Relaxed structures from a DFT study of N on O's site in a stack of amorphous HfO2 between TiN(001) electrodes with 5.2 more O per nm²

They can include metastable forms and reference structures, such as a clean host or a free molecule. Learned potentials proposed many of the starting structures, and made any amorphous part.

A periodic cell (Hf53N66O117Ti65), relaxed in r2SCAN:
301
Lattice="10.79 0 0 0 10.79 0 0.7237 -0.3621 28.615" pbc="T T T"
Ti 10.072 3.13 0.042
N 2.091 10.212 0.021
Ti 4.329 10.669 0.021
N 3.883 1.911 0.121
N 9.668 5.209 0.081
N 2.993 6.07 0.106
N 7.195 6.88 0.121
Ti 2.477 8.161 0.055
N 8.846 9.369 0.113
N 6.334 0.256 0.198
N 10.455 1.089 0.221
N 7.976 2.724 0.22
N 1.349 3.541 0.191
N 5.532 4.4 0.172
N 0.507 7.711 0.158
N 4.752 8.574 0.162
Ti 6.377 0.272 2.226
N 8.41 0.654 2.213
Ti 10.446 1.035 2.235
N 1.769 1.485 2.179
Ti 3.89 1.91 2.218
N 5.928 2.316 2.211
Ti 7.966 2.718 2.23
N 10.066 3.148 2.196
Ti 1.367 3.543 2.247
N 3.439 3.98 2.17
Ti 5.525 4.376 2.223
N 7.594 4.809 2.19
Ti 9.655 5.239 2.243
N 0.937 5.638 2.187
Ti 3.004 6.055 2.219
N 5.101 6.478 2.183
Ti 7.204 6.887 2.232
N 9.239 7.3 2.187
Ti 0.476 7.744 2.217
N 2.59 8.145 2.159
Ti 4.71 8.561 2.2
N 6.772 8.966 2.186
Ti 8.854 9.381 2.215
N 0.099 9.794 2.239
Ti 2.119 10.217 2.202
N 4.255 10.624 2.167
Ti 1.772 1.484 4.309
N 3.849 1.903 4.332
N 7.994 2.729 4.348
Ti 10.067 3.139 4.316
N 1.359 3.564 4.344
Ti 3.44 3.969 4.302
N 5.509 4.386 4.327
Ti 7.585 4.8 4.332
N 9.658 5.226 4.327
Ti 0.94 5.639 4.315
N 3.017 6.053 4.309
Ti 5.09 6.469 4.329
N 7.17 6.887 4.314
N 0.522 7.721 4.331
Ti 2.605 8.145 4.31
N 4.676 8.551 4.316
Ti 6.746 8.972 4.331
N 8.825 9.381 4.337
N 2.183 10.211 4.316
Ti 4.255 10.629 4.285
N 6.337 0.246 4.352
Ti 8.41 0.66 4.365
N 10.482 1.075 4.351
Ti 5.926 2.309 4.351
Ti 9.244 7.31 4.353
Ti 10.891 9.805 4.372
Ti 1.367 3.553 6.437
Ti 5.511 4.342 6.424
Ti 9.672 5.202 6.432
Ti 2.995 6.021 6.403
N 5.091 6.461 6.439
Ti 7.184 6.891 6.404
Ti 0.521 7.728 6.436
Ti 4.677 8.589 6.42
N 4.261 10.625 6.418
Ti 6.303 0.249 6.491
N 8.409 0.662 6.496
Ti 10.499 1.102 6.458
N 1.775 1.499 6.473
Ti 3.84 1.895 6.483
N 5.922 2.305 6.489
Ti 8.009 2.714 6.46
N 10.078 3.15 6.463
N 3.436 3.969 6.453
N 7.586 4.804 6.467
N 0.939 5.639 6.465
N 9.244 7.314 6.488
N 2.6 8.136 6.459
N 6.737 8.965 6.49
Ti 8.788 9.405 6.452
N 10.901 9.803 6.497
Ti 2.218 10.243 6.451
N 2.999 6.02 8.444
N 10.526 1.096 8.522
N 3.82 1.935 8.501
N 7.991 2.741 8.509
N 5.548 4.356 8.502
N 9.638 5.236 8.475
Ti 5.099 6.422 8.533
N 7.173 6.88 8.455
N 0.537 7.751 8.534
N 4.649 8.517 8.518
N 2.184 10.226 8.493
N 6.343 0.239 8.574
N 1.378 3.571 8.552
Ti 2.64 8.118 8.624
N 8.786 9.38 8.552
Ti 7.623 4.827 8.701
Ti 0.953 5.621 8.736
Ti 9.202 7.351 8.665
Ti 10.944 9.839 8.677
Ti 8.415 0.65 8.837
Ti 5.952 2.31 8.824
Ti 6.671 8.915 8.798
Ti 1.755 1.529 8.868
Ti 10.059 3.155 8.889
Ti 3.428 3.967 8.876
Ti 4.227 -0.103 9.086
O 5.034 6.147 10.361
O 0.673 5.793 10.499
O 2.639 7.96 10.491
O 0.273 9.797 10.531
O 8.623 0.828 10.561
O 5.76 2.45 10.596
O 9.956 3.416 10.59
O 3.715 3.828 10.647
O 7.633 4.917 10.579
O 9.334 7.37 10.565
O 6.413 8.526 10.602
O 1.794 1.519 10.714
N 4.128 0.187 10.775
Hf 5.765 4.428 11.349
Hf 0.653 7.847 11.316
Hf 9.628 5.231 11.624
Hf 4.382 7.642 11.589
Hf 3.786 1.935 11.919
Hf 7.956 8.433 11.948
Hf 0.998 0.209 12.1
O 7.375 10.384 12.413
Hf 8.433 1.345 12.496
O 7.295 2.934 12.576
O 5.498 6.128 12.724
O 10.903 6.55 12.727
O 9.764 8.9 12.686
O 1.621 9.133 12.657
O 8.312 6.48 12.829
O 2.991 6.83 12.856
O 10.425 1.354 12.984
O 2.37 3.533 13.031
O 4.855 3.654 13.04
O 4.565 8.986 13.027
O 2.52 0.903 13.199
O 9.993 4.143 13.187
O 4.981 1.141 13.607
O 7.032 8.296 13.77
Hf 3.366 5.154 13.906
Hf 6.111 10.13 14.044
Hf 0.708 3.312 14.136
Hf 9.756 7.462 14.162
Hf 2.839 8.621 14.267
Hf 6.282 2.799 14.421
Hf 6.636 6.322 14.437
O 7.523 1.09 14.474
O 7.385 4.486 14.729
O 1.613 4.97 15.003
O 0.807 7.819 14.979
Hf 3.331 0.959 15.202
O 4.905 5.258 15.242
O 4.393 9.87 15.274
O 1.89 10.137 15.264
O 3.208 7.054 15.525
O 9.265 8.904 15.518
O 1.721 2.13 15.6
O 8.552 6.488 15.567
O 10.17 3.342 15.839
O 10.104 0.681 15.87
O 4.769 2.415 15.879
O 6.846 9.947 16.022
O 6.188 7.344 16.205
Hf 11.013 9.584 16.296
O 7.386 2.718 16.448
Hf 8.706 4.534 16.378
Hf 8.211 0.738 16.538
Hf 1.379 6.502 16.552
Hf 4.572 6.401 17.091
Hf 7.9 8.228 17.059
O 3.554 0.447 17.215
Hf 11.161 2.026 17.152
O 10.487 5.549 17.186
Hf 5.09 9.833 17.319
O 0.648 8.069 17.545
Hf 5.677 2.756 17.69
O 4.044 8.25 17.756
O 8.997 9.906 17.763
O 0.791 0.089 17.859
O 6.457 0.795 17.918
O 5.778 4.763 17.852
O 2.739 5.812 17.892
O 9.358 1.685 18.147
O 8.418 4.328 18.349
O 8.182 6.695 18.311
O 6.525 8.882 18.512
O 1.748 2.249 18.626
Hf 2.648 0.434 19.044
Hf 9.96 5.91 19.106
O 4.525 2.051 19.236
O 10.686 3.947 19.434
O 4.935 6.467 19.39
Hf 10.09 10.502 19.421
O 4.558 10.256 19.456
Hf 6.877 5.479 19.596
O 6.818 2.851 19.654
Hf 8.886 2.863 19.861
O 9.688 8.377 19.874
Hf 6.289 0.669 19.991
Hf 2.927 6.116 20.01
O 0.928 6.547 20.004
O 1.321 9.915 19.984
O 2.955 4.119 20.16
Hf 5.258 8.365 20.238
O 8.32 0.671 20.344
O 10.596 1.522 20.485
Hf 1.277 2.976 20.602
O 8.68 5.076 20.636
O 7.147 7.293 20.599
O 3.066 8.023 20.787
O 2.663 1.359 20.869
Hf 4.472 3.043 21.024
Hf 0.787 8.328 21.074
O 5.672 4.658 21.336
O 6.429 9.762 21.27
Hf 8.494 8.476 21.608
O 10.163 9.908 21.575
O 5.53 1.439 21.755
O 8.912 2.889 21.973
O 0.596 4.312 22.04
O 2.993 5.917 22.145
O 9.883 7.146 22.139
O 5.226 7.426 22.157
Hf 9.579 0.97 22.358
O 3.876 9.999 22.415
O 3.057 2.996 22.582
Hf 9.441 4.997 22.654
Hf 2.729 0.824 22.868
O 0.705 1.411 23.003
O 1.407 8.372 23.022
O 8.152 10.309 22.96
Hf 3.477 7.863 23.061
Hf 5.809 -0.16 23.151
Hf 5.875 5.626 23.156
O 7.738 5.991 23.201
Hf 2.017 4.735 23.462
O 4.234 1.144 24.226
O 6.414 3.773 24.243
O 10.895 5.741 24.188
O 6.831 1.127 24.396
O 9.297 3.888 24.413
O 3.942 4.525 24.41
O 9.443 1.185 24.531
O 6.569 9.202 24.45
O 1.861 -0.041 24.568
O 2.413 6.618 24.616
O 4.966 6.807 24.574
O 9.65 8.833 24.606
Hf 11.222 7.718 24.743
O 4.023 9.081 24.684
O 1.221 3.357 24.851
Hf 4.865 2.833 25.094
Hf 8.303 10.172 25.113
Hf 11.401 1.463 25.206
Hf 7.918 2.628 25.231
Hf 10.497 4.613 25.946
Hf 5.58 8.272 25.945
Hf 3.67 5.784 26.066
Hf 2.95 9.935 26.098
O 1.223 8.835 26.357
O 6.228 2.526 26.557
O 10.168 6.666 26.566
O 10.228 -0.201 26.735
O 8.073 0.991 26.741
O 2.258 1.052 26.743
O 8.48 4.211 26.729
O 7.504 8.81 26.724
O 10.633 2.672 26.798
O 4.027 3.78 26.76
O 1.689 5.247 26.755
O 5.684 6.251 26.796
O 3.586 7.805 26.816
O 4.942 10.148 26.787
Ti 11.344 9.556 28.032
Ti 9.122 0.393 28.216
Ti 6.72 1.907 28.222
Ti 10.002 6.877 28.364
Ti 8.282 4.431 28.513
Ti 7.529 8.612 28.545
Ti 2.446 1.151 28.578
Ti 4.179 3.577 28.597
Ti 1.672 5.238 28.588
Ti 5.876 6.117 28.588

A periodic cell (Hf53N66O117Ti65), relaxed in r2SCAN:
301
Lattice="10.79 0 0 0 10.79 0 0.7237 -0.3621 28.615" pbc="T T T"
Ti 10.043 3.133 0.035
N 2.066 10.215 0.017
Ti 4.304 10.671 0.02
N 3.856 1.915 0.123
N 9.642 5.211 0.079
N 2.968 6.072 0.108
N 7.166 6.883 0.121
Ti 2.449 8.165 0.05
N 8.817 9.367 0.117
N 6.307 0.26 0.199
N 10.428 1.092 0.217
N 7.949 2.731 0.219
N 1.322 3.544 0.189
N 5.505 4.402 0.174
N 0.478 7.716 0.153
N 4.726 8.578 0.165
Ti 6.345 0.278 2.228
N 8.379 0.661 2.21
Ti 10.414 1.04 2.229
N 1.738 1.49 2.177
Ti 3.86 1.914 2.219
N 5.897 2.322 2.213
Ti 7.936 2.725 2.226
N 10.034 3.153 2.193
Ti 1.336 3.547 2.246
N 3.409 3.985 2.172
Ti 5.497 4.383 2.226
N 7.562 4.814 2.191
Ti 9.621 5.243 2.239
N 0.907 5.642 2.183
Ti 2.976 6.059 2.217
N 5.071 6.482 2.184
Ti 7.171 6.891 2.231
N 9.207 7.303 2.184
Ti 0.445 7.749 2.212
N 2.56 8.149 2.154
Ti 4.679 8.567 2.2
N 6.741 8.971 2.189
Ti 8.822 9.385 2.212
N 0.067 9.8 2.231
Ti 2.088 10.222 2.199
N 4.224 10.629 2.167
N 6.304 0.255 4.349
N 10.448 1.083 4.347
Ti 1.741 1.494 4.307
N 3.817 1.911 4.334
Ti 10.031 3.146 4.314
N 1.325 3.57 4.341
Ti 3.408 3.977 4.306
N 5.475 4.395 4.338
Ti 7.55 4.806 4.334
N 9.622 5.231 4.322
Ti 0.904 5.641 4.309
N 2.983 6.059 4.307
Ti 5.057 6.478 4.324
N 7.135 6.893 4.317
Ti 9.208 7.312 4.345
N 0.485 7.726 4.317
Ti 2.569 8.148 4.306
N 4.641 8.557 4.316
Ti 6.714 8.978 4.337
N 8.791 9.388 4.33
N 2.147 10.218 4.305
Ti 4.224 10.634 4.286
Ti 8.373 0.672 4.361
Ti 5.892 2.319 4.353
N 7.958 2.738 4.35
Ti 10.853 9.812 4.36
Ti 1.331 3.56 6.43
Ti 5.473 4.367 6.433
Ti 9.63 5.205 6.426
Ti 2.969 6.023 6.398
N 5.052 6.473 6.446
Ti 7.138 6.891 6.414
Ti 0.473 7.728 6.412
N 2.557 8.14 6.436
Ti 4.637 8.586 6.415
Ti 8.761 9.413 6.436
Ti 2.169 10.255 6.429
N 4.223 10.632 6.416
Ti 6.269 0.27 6.478
N 8.372 0.675 6.489
Ti 10.457 1.113 6.453
N 1.741 1.509 6.472
Ti 3.813 1.912 6.478
N 5.882 2.324 6.496
Ti 7.959 2.727 6.472
N 10.039 3.157 6.461
N 3.402 3.977 6.463
N 7.543 4.812 6.473
N 0.9 5.642 6.454
N 9.202 7.317 6.477
N 6.701 8.976 6.495
N 10.859 9.812 6.481
N 2.957 6.026 8.438
N 10.495 1.107 8.519
N 3.796 1.924 8.52
N 7.941 2.752 8.517
N 1.34 3.574 8.547
N 9.598 5.239 8.467
N 7.141 6.89 8.452
N 0.477 7.75 8.498
N 4.598 8.529 8.531
N 8.757 9.392 8.538
N 2.132 10.228 8.453
N 6.306 0.251 8.565
N 5.503 4.396 8.58
Ti 5.043 6.459 8.607
Ti 2.528 8.113 8.568
Ti 7.582 4.829 8.715
Ti 0.906 5.616 8.732
Ti 9.184 7.344 8.662
Ti 6.702 8.956 8.728
Ti 10.888 9.861 8.677
Ti 8.368 0.674 8.829
Ti 1.76 1.539 8.838
Ti 5.87 2.301 8.895
Ti 10.03 3.154 8.881
Ti 3.382 4.005 8.873
Ti 4.19 10.6 8.977
O 4.95 6.412 10.426
O 2.496 7.972 10.412
O 8.575 0.829 10.544
O 0.624 5.791 10.489
O 11.041 9.817 10.521
O 9.936 3.407 10.581
O 3.66 3.968 10.649
O 7.588 4.93 10.584
O 9.307 7.366 10.556
O 6.459 8.617 10.565
O 1.947 1.513 10.685
O 5.599 2.418 10.657
N 4.096 10.404 10.7
Hf 4.361 8.356 11.225
Hf 5.674 4.622 11.299
Hf 0.61 7.847 11.332
Hf 9.631 5.199 11.661
Hf 3.783 2.125 12.027
Hf 7.956 8.389 11.96
Hf 1.097 0.211 12.055
O 7.411 10.337 12.424
Hf 8.499 1.273 12.507
O 7.384 2.848 12.599
O 1.662 9.135 12.625
O 10.924 6.52 12.738
O 9.777 8.855 12.668
O 5.625 5.963 12.783
O 8.35 6.446 12.848
O 10.494 1.289 12.931
O 3.112 6.928 12.857
O 2.455 3.514 13
O 4.885 3.634 13.008
O 4.656 9.008 13.052
O 2.596 0.91 13.182
O 10.06 4.093 13.187
O 5.028 1.14 13.594
Hf 3.475 5.258 13.841
O 7.099 8.274 13.814
Hf 6.178 10.116 14.08
Hf 0.802 3.364 14.175
Hf 9.784 7.453 14.179
Hf 2.918 8.573 14.22
Hf 6.36 2.768 14.388
O 7.573 1.038 14.493
Hf 6.685 6.298 14.454
O 7.434 4.461 14.754
O 1.69 5.009 14.952
O 0.844 7.809 14.966
Hf 3.389 0.928 15.202
O 1.948 10.127 15.225
O 4.934 5.282 15.254
O 4.46 9.856 15.294
O 9.319 8.9 15.531
O 1.786 2.13 15.593
O 8.604 6.47 15.587
O 3.259 7.083 15.56
O 10.25 3.351 15.845
O 10.158 0.679 15.866
O 4.836 2.391 15.868
O 6.904 9.923 16.054
O 6.234 7.34 16.243
Hf 11.086 9.585 16.269
Hf 8.758 4.516 16.385
O 7.456 2.693 16.451
Hf 8.266 0.716 16.55
Hf 1.429 6.514 16.551
Hf 11.219 2.012 17.149
Hf 4.62 6.392 17.106
Hf 7.95 8.218 17.076
O 3.599 0.433 17.218
O 10.541 5.554 17.195
Hf 5.14 9.819 17.331
O 0.733 8.088 17.534
Hf 5.729 2.744 17.673
O 0.849 0.079 17.849
O 5.83 4.751 17.846
O 4.111 8.238 17.83
O 9.043 9.902 17.773
O 6.498 0.784 17.919
O 2.779 5.806 17.896
O 9.42 1.673 18.154
O 8.222 6.679 18.329
O 8.47 4.313 18.352
O 6.583 8.887 18.536
O 1.785 2.24 18.637
Hf 2.692 0.429 19.044
Hf 10 5.888 19.113
O 4.567 2.055 19.226
O 10.728 3.938 19.447
O 4.975 6.434 19.406
Hf 10.136 10.502 19.417
O 4.599 10.26 19.464
Hf 6.916 5.462 19.599
O 6.864 2.842 19.652
Hf 8.927 2.851 19.864
O 9.729 8.379 19.871
Hf 6.329 0.665 19.986
Hf 2.958 6.109 20.007
O 0.959 6.543 20.004
O 1.359 9.917 19.989
O 2.982 4.114 20.165
Hf 5.29 8.352 20.218
O 8.359 0.661 20.346
O 10.632 1.515 20.495
Hf 1.312 2.966 20.62
O 8.711 5.06 20.643
O 7.18 7.279 20.605
O 3.092 8.017 20.787
O 2.71 1.354 20.872
Hf 4.498 3.033 21.018
Hf 0.818 8.326 21.068
O 5.701 4.64 21.343
O 6.458 9.751 21.266
Hf 8.523 8.477 21.595
O 10.197 9.904 21.58
O 5.566 1.437 21.751
O 8.936 2.877 21.977
O 0.613 4.311 22.044
O 3.016 5.914 22.148
O 9.903 7.143 22.142
O 5.25 7.419 22.154
Hf 9.602 0.961 22.358
O 3.907 9.993 22.423
O 3.07 2.995 22.582
Hf 9.453 4.987 22.656
Hf 2.753 0.817 22.87
O 0.728 1.428 23
O 1.427 8.374 23.019
O 8.169 10.301 22.958
Hf 5.842 -0.161 23.13
Hf 3.5 7.859 23.055
Hf 5.888 5.625 23.152
O 7.753 5.973 23.212
Hf 2.03 4.736 23.459
O 4.252 1.145 24.224
O 6.42 3.762 24.245
O 10.894 5.74 24.192
O 6.858 1.113 24.395
O 9.308 3.873 24.417
O 3.951 4.529 24.412
O 9.46 1.174 24.533
O 6.564 9.204 24.452
O 1.863 -0.036 24.565
O 2.413 6.61 24.613
O 4.968 6.808 24.57
O 9.647 8.825 24.602
Hf 11.225 7.719 24.721
O 4.001 9.069 24.696
O 1.236 3.369 24.86
Hf 4.863 2.837 25.092
Hf 8.307 10.17 25.114
Hf 11.412 1.482 25.194
Hf 7.922 2.622 25.231
Hf 10.49 4.62 25.947
Hf 5.566 8.275 25.939
Hf 3.659 5.785 26.066
Hf 2.934 9.932 26.1
O 1.207 8.833 26.351
O 6.219 2.521 26.557
O 10.147 6.667 26.568
O 10.197 -0.227 26.744
O 8.065 0.99 26.743
O 2.238 1.057 26.741
O 8.462 4.221 26.724
O 7.489 8.811 26.728
O 10.615 2.673 26.792
O 4.011 3.778 26.761
O 1.674 5.254 26.758
O 5.667 6.253 26.799
O 3.57 7.802 26.82
O 4.924 10.15 26.789
Ti 11.318 9.549 28.026
Ti 9.098 0.388 28.219
Ti 6.698 1.91 28.224
Ti 9.974 6.88 28.359
Ti 8.255 4.435 28.504
Ti 7.503 8.613 28.544
Ti 2.418 1.153 28.575
Ti 4.153 3.579 28.593
Ti 1.648 5.242 28.588
Ti 5.848 6.121 28.592

A periodic cell (Hf53N66O117Ti65), relaxed in r2SCAN:
301
Lattice="10.79 0 0 0 10.79 0 0.7237 -0.3621 28.615" pbc="T T T"
Ti 10.058 3.13 0.04
N 2.077 10.214 0.009
Ti 4.316 10.672 0.023
N 3.874 1.913 0.115
N 9.655 5.209 0.081
N 2.979 6.071 0.099
N 7.18 6.881 0.12
N 0.49 7.716 0.148
Ti 2.455 8.155 0.05
N 8.832 9.368 0.115
N 6.324 0.258 0.202
N 10.441 1.09 0.216
N 7.964 2.726 0.225
N 1.336 3.544 0.186
N 5.521 4.399 0.178
N 4.75 8.574 0.152
N 2.578 8.148 2.146
Ti 6.361 0.274 2.219
N 8.395 0.659 2.218
Ti 10.434 1.042 2.23
N 1.757 1.489 2.171
Ti 3.875 1.911 2.206
N 5.914 2.318 2.229
Ti 7.955 2.723 2.232
N 10.052 3.15 2.195
Ti 1.348 3.549 2.245
N 3.425 3.982 2.168
Ti 5.516 4.377 2.222
N 7.58 4.809 2.192
Ti 9.64 5.239 2.242
N 0.923 5.641 2.181
Ti 2.988 6.06 2.208
N 5.087 6.478 2.18
Ti 7.192 6.887 2.233
N 9.223 7.301 2.183
Ti 0.461 7.743 2.213
Ti 4.693 8.564 2.181
N 6.757 8.97 2.19
Ti 8.839 9.385 2.206
N 0.083 9.798 2.226
Ti 2.107 10.218 2.18
N 4.241 10.627 2.155
N 6.322 0.251 4.35
N 10.47 1.081 4.346
Ti 1.759 1.492 4.299
N 3.833 1.909 4.325
Ti 10.055 3.139 4.316
N 1.345 3.568 4.341
Ti 3.426 3.978 4.295
N 5.494 4.389 4.33
Ti 7.565 4.803 4.337
N 9.643 5.228 4.324
Ti 0.932 5.64 4.31
N 3.001 6.059 4.302
Ti 5.069 6.466 4.318
N 7.153 6.885 4.305
Ti 9.233 7.318 4.346
N 0.506 7.726 4.317
Ti 2.583 8.15 4.292
N 4.658 8.551 4.303
N 8.81 9.386 4.32
N 2.164 10.217 4.3
Ti 4.237 10.633 4.257
Ti 8.4 0.663 4.367
Ti 5.911 2.309 4.387
N 7.981 2.73 4.353
Ti 6.728 8.972 4.357
Ti 10.875 9.814 4.354
Ti 1.353 3.57 6.44
N 3.42 3.991 6.432
Ti 5.493 4.346 6.424
Ti 9.657 5.201 6.424
Ti 2.988 6.026 6.401
N 5.076 6.449 6.419
Ti 7.163 6.861 6.39
Ti 0.499 7.731 6.414
N 2.577 8.148 6.43
Ti 4.638 8.608 6.432
Ti 8.785 9.414 6.43
N 4.24 10.633 6.358
Ti 6.254 0.259 6.508
N 8.397 0.671 6.492
Ti 10.495 1.114 6.454
N 1.764 1.507 6.474
Ti 3.817 1.887 6.501
N 5.902 2.31 6.527
Ti 8.008 2.724 6.471
N 10.071 3.155 6.465
N 7.569 4.797 6.479
N 0.924 5.649 6.46
N 9.224 7.311 6.474
N 6.718 8.964 6.469
N 10.87 9.807 6.46
Ti 2.213 10.257 6.457
N 3.79 2.064 8.448
N 2.984 6.035 8.432
N 4.641 8.407 8.436
N 2.07 10.207 8.406
N 10.53 1.105 8.532
N 7.987 2.735 8.521
N 1.383 3.586 8.549
N 9.627 5.243 8.483
Ti 5.076 6.429 8.545
N 7.154 6.877 8.456
N 0.505 7.763 8.515
Ti 2.646 8.232 8.539
Ti 6.678 8.923 8.534
N 8.786 9.387 8.503
N 6.392 0.236 8.617
N 5.527 4.365 8.6
Ti 9.181 7.333 8.621
Ti 5.836 2.275 8.689
Ti 7.617 4.79 8.714
Ti 0.938 5.667 8.718
Ti 10.876 9.832 8.652
Ti 8.449 0.693 8.804
Ti 1.893 1.439 8.791
Ti 10.111 3.161 8.886
Ti 3.387 4.006 8.868
O 4.985 6.432 10.411
O 2.536 8.058 10.403
O 0.667 5.825 10.501
O 9.294 7.392 10.549
O 6.406 8.781 10.511
O 11.037 9.833 10.525
O 8.47 0.72 10.581
O 5.598 2.042 10.637
O 10.003 3.427 10.584
O 7.594 4.887 10.605
Ti 5.929 0.073 10.688
O 2.093 1.452 10.674
O 3.761 3.905 10.666
N 4.315 10.38 11.064
Hf 0.638 7.877 11.246
Hf 5.659 4.68 11.287
Hf 4.32 8.222 11.339
Hf 9.65 5.24 11.618
Hf 7.912 8.345 11.89
Hf 1.141 0.228 12.027
Hf 3.809 2.093 12.02
O 7.06 10.391 12.311
Hf 8.563 1.107 12.581
O 7.528 2.692 12.646
O 1.602 9.146 12.639
O 10.832 6.679 12.703
O 9.556 9.07 12.686
O 5.56 6.043 12.754
O 8.295 6.472 12.789
O 3.025 6.923 12.791
O 10.561 1.349 12.916
O 2.508 3.519 13.031
O 5.007 3.606 12.96
O 2.594 0.915 13.219
O 10.11 4.202 13.177
O 4.638 8.827 13.206
O 5.037 1.122 13.647
Hf 3.425 5.284 13.842
O 7.156 8.299 13.818
Hf 0.788 3.34 14.141
Hf 9.679 7.561 14.156
Hf 6.094 10.041 14.16
Hf 2.829 8.583 14.252
Hf 6.404 2.689 14.374
Hf 6.652 6.298 14.441
O 7.602 0.878 14.491
O 7.387 4.458 14.717
O 1.653 5.007 14.93
O 0.758 7.83 14.972
Hf 3.369 0.962 15.23
O 4.901 5.305 15.228
O 4.397 9.881 15.33
O 1.908 10.133 15.264
O 8.593 6.469 15.543
O 3.192 7.05 15.512
O 1.768 2.149 15.614
O 9.254 8.95 15.571
O 10.224 3.331 15.802
O 10.144 0.674 15.88
O 4.838 2.401 15.871
O 6.834 9.894 16.112
O 6.217 7.316 16.228
Hf 8.743 4.505 16.347
Hf 11.051 9.58 16.306
O 7.448 2.651 16.388
Hf 1.37 6.494 16.531
Hf 8.252 0.67 16.57
Hf 4.577 6.387 17.087
Hf 7.9 8.212 17.11
O 3.567 0.46 17.243
Hf 11.189 2.018 17.154
O 10.505 5.518 17.18
Hf 5.085 9.825 17.372
O 0.665 8.051 17.546
Hf 5.727 2.743 17.673
O 4.04 8.235 17.748
O 5.797 4.753 17.836
O 9.002 9.894 17.814
O 0.814 0.077 17.872
O 6.496 0.792 17.944
O 2.735 5.808 17.875
O 9.39 1.672 18.153
O 8.438 4.296 18.313
O 8.197 6.669 18.333
O 6.526 8.854 18.549
O 1.756 2.239 18.643
Hf 2.652 0.428 19.06
Hf 9.98 5.88 19.104
O 4.559 2.063 19.226
O 10.706 3.937 19.442
O 4.944 6.455 19.387
Hf 10.107 10.502 19.447
O 4.568 10.251 19.474
Hf 6.884 5.456 19.596
O 6.841 2.873 19.664
Hf 8.906 2.858 19.862
O 9.692 8.381 19.89
Hf 6.303 0.674 20.008
Hf 2.931 6.113 20
O 0.932 6.543 20.002
O 1.329 9.908 20.004
O 2.962 4.117 20.149
Hf 5.269 8.349 20.268
O 8.332 0.682 20.36
O 10.612 1.52 20.501
Hf 1.296 2.969 20.63
O 8.691 5.06 20.623
O 7.154 7.274 20.616
O 3.077 8.016 20.787
O 2.689 1.354 20.872
Hf 4.477 3.046 21.016
Hf 0.788 8.316 21.085
O 5.674 4.656 21.343
O 6.441 9.761 21.278
Hf 8.499 8.463 21.619
O 10.167 9.905 21.594
O 5.537 1.447 21.761
O 8.921 2.891 21.977
O 0.594 4.317 22.042
O 2.99 5.916 22.139
O 9.895 7.136 22.14
O 5.232 7.42 22.169
Hf 9.581 0.971 22.368
O 3.887 9.995 22.419
O 3.032 3.004 22.559
Hf 9.443 4.988 22.657
Hf 2.735 0.817 22.872
O 0.712 1.419 23.003
O 1.411 8.37 23.028
O 8.149 10.315 22.97
Hf 3.479 7.856 23.069
Hf 5.817 -0.157 23.157
Hf 5.881 5.618 23.166
O 7.744 5.989 23.202
Hf 2.018 4.736 23.462
O 4.233 1.157 24.219
O 10.892 5.739 24.191
O 6.422 3.776 24.252
O 6.829 1.132 24.406
O 9.3 3.882 24.416
O 3.947 4.518 24.403
O 9.447 1.182 24.536
O 6.564 9.203 24.455
O 1.86 -0.042 24.567
O 2.412 6.611 24.614
O 4.962 6.804 24.576
O 9.642 8.825 24.598
Hf 11.218 7.715 24.746
O 4.013 9.078 24.689
O 1.224 3.361 24.854
Hf 4.872 2.834 25.101
Hf 8.305 10.17 25.118
Hf 11.406 1.471 25.206
Hf 7.924 2.628 25.241
Hf 10.494 4.616 25.949
Hf 5.57 8.273 25.949
Hf 3.667 5.779 26.068
Hf 2.942 9.933 26.104
O 1.214 8.833 26.356
O 6.231 2.532 26.565
O 10.158 6.667 26.565
O 10.213 -0.215 26.737
O 8.069 0.989 26.744
O 2.247 1.056 26.736
O 8.473 4.217 26.729
O 7.501 8.811 26.723
O 10.62 2.671 26.795
O 4.022 3.777 26.759
O 1.68 5.248 26.752
O 5.677 6.247 26.795
O 3.578 7.801 26.813
O 4.934 10.149 26.783
Ti 11.336 9.549 28.036
Ti 9.114 0.39 28.216
Ti 6.708 1.911 28.228
Ti 9.991 6.88 28.364
Ti 8.271 4.433 28.513
Ti 7.518 8.607 28.538
Ti 2.429 1.155 28.574
Ti 4.165 3.579 28.602
Ti 1.659 5.236 28.586
Ti 5.868 6.118 28.589
